Relaxed surfaces of Eu2PBr (R-3m)

Miller indices refer to the conventional cell with roughly a = 4.4 Å, c = 21.9 Å. A slab's termination, or an adsorbate's site, needn't be the most stable one. Unless it was free, the lattice is the bulk crystal's, which may come from another functional.

A (10-14) slab (4 Br, 8 Eu and 4 P atoms, net moment 56 μB), relaxed in r2SCAN+rVV10:
16
Lattice="4.2857 0 0 0 8.6719 0 0 0 24.8815" pbc="T T F"
Br 2.143 2.219 7.8
Eu 0 4.616 7.852
P 2.143 6.505 7.882
Eu 0 8.482 8.031
Eu 2.143 6.704 10.79
Br 0 4.322 10.92
P 0 8.669 10.923
Eu 2.143 1.96 11.04
Eu 0 0.158 13.841
P 2.143 2.121 13.959
Br 2.143 6.468 13.962
Eu 0 4.086 14.092
Eu 2.143 2.308 16.85
P 0 4.285 17
Eu 2.143 6.174 17.029
Br 0 8.571 17.081

A (0001) slab (4 Br, 8 Eu and 4 P atoms, net moment 56 μB), relaxed in r2SCAN+rVV10:
16
Lattice="4.2857 0 0 0 7.4231 0 0 0 29.7025" pbc="T T F"
Br 0 0.077 7.849
Eu 2.143 6.294 9.695
Eu 0 2.382 9.808
P 0 4.95 11.215
P 2.143 1.236 11.359
Eu 2.143 3.757 12.788
Eu 0 7.382 12.864
Br 0 2.498 14.831
Br 2.143 6.162 14.871
Eu 2.143 1.278 16.839
Eu 0 4.904 16.914
P 0 0.001 18.343
P 2.143 3.71 18.488
Eu 2.143 6.278 19.895
Eu 0 2.366 20.008
Br 2.143 1.16 21.854

A (01-12) slab (3 Br, 6 Eu and 3 P atoms, net moment 42 μB), relaxed in r2SCAN+rVV10:
12
Lattice="4.2857 0 0 0 7.5389 0 0 0 25.8181" pbc="T T F"
Eu 0 5.072 7.926
P 2.143 6.192 9.347
Br 0 2.529 9.495
Eu 0 7.35 10.981
Eu 2.143 3.996 11.267
Br 2.143 1.333 12.909
P 0 5.103 12.909
Eu 2.143 6.209 14.551
Eu 0 2.855 14.837
Br 0 0.137 16.323
P 2.143 4.013 16.471
Eu 0 5.133 17.892

A (1 0 -1 10) slab (6 Br, 12 Eu and 6 P atoms, net moment 84 μB), relaxed in r2SCAN+rVV10:
24
Lattice="4.2857 0 0 0 14.275 0 0 0 26.1474" pbc="T T F"
Eu 0 7.769 7.791
P 2.143 5.972 8.478
Br 0 13.146 8.539
Eu 0 4.222 9.264
Eu 2.143 11.218 9.557
Br 2.143 2.162 10.302
P 0 9.277 10.251
Eu 2.143 7.465 11.004
Eu 0 0.026 11.382
Br 0 5.344 12.156
P 2.143 12.467 12.178
Eu 0 10.642 12.857
Eu 2.143 3.232 13.29
P 0 1.407 13.969
Br 2.143 8.53 13.992
Eu 2.143 13.849 14.765
Eu 0 6.409 15.143
Br 0 11.712 15.845
P 2.143 4.597 15.897
Eu 0 2.656 16.59
Eu 2.143 9.653 16.884
Br 2.143 0.728 17.608
P 0 7.902 17.669
Eu 2.143 6.105 18.357

A (01-11) slab (9 Br, 18 Eu and 9 P atoms, net moment 126 μB), relaxed in r2SCAN+rVV10 with the first 15 atoms held:
36
Lattice="4.2857 0 0 -2.1429 21.6838 0 0 0 28.1754" pbc="T T F"
Eu 0 0.667 11.913
Br 2.143 9.889 12.259
Eu 0 19.111 12.606
P 0 6.169 12.869
Eu 2.143 14.911 13.132
Br 2.143 2.449 13.478
Eu 0 11.671 13.825
P 2.143 20.413 14.088
Eu 2.143 7.472 14.351
Br 0 16.693 14.697
Eu 0 4.231 15.044
P 2.143 12.973 15.307
Eu 2.143 0.032 15.57
Br 0 9.254 15.916
Eu 2.143 18.475 16.263
Eu 0 5.341 7.968
Br 0 10.659 8.828
P 2.143 6.676 9.172
Eu 2.143 19.662 9.2
Br 0 3.085 9.927
Eu 2.143 12.289 10.267
P 0 20.997 10.415
Eu 0 8.131 10.565
Br 2.143 17.367 11.129
Eu 2.143 4.828 11.412
P 0 13.575 11.711
P 2.143 5.604 16.53
Eu 0 14.304 16.773
Br 0 1.782 17.046
Eu 2.143 11.017 17.501
P 0 19.829 17.76
Eu 0 6.867 17.888
Br 2.143 16.027 18.272
P 0 12.365 18.989
Eu 2.143 21.164 18.98
Eu 2.143 13.723 20.194

A (10-17) slab (5 Br, 10 Eu and 5 P atoms, net moment 70 μB), relaxed in r2SCAN+rVV10 with the first 7 atoms held:
20
Lattice="4.2857 0 0 -2.1429 11.2122 0 0 0 26.4693" pbc="T T F"
P 2.143 5.479 11.266
Eu 0 3.547 11.667
Br 2.143 1.306 12.445
Eu 2.143 10.277 13.222
P 0 8.345 13.623
Eu 2.143 6.414 14.025
Br 0 4.173 14.802
Br 0 6.667 7.822
Eu 2.143 4.58 8.491
P 0 2.58 8.955
Eu 2.143 0.753 9.351
Br 2.143 9.717 10.109
Eu 0 7.417 10.787
Eu 2.143 1.909 15.567
P 2.143 11.2 16.001
Eu 0 9.25 16.39
Br 2.143 7.003 17.186
Eu 0 4.753 17.829
P 2.143 2.916 18.315
Eu 0 1.005 18.712
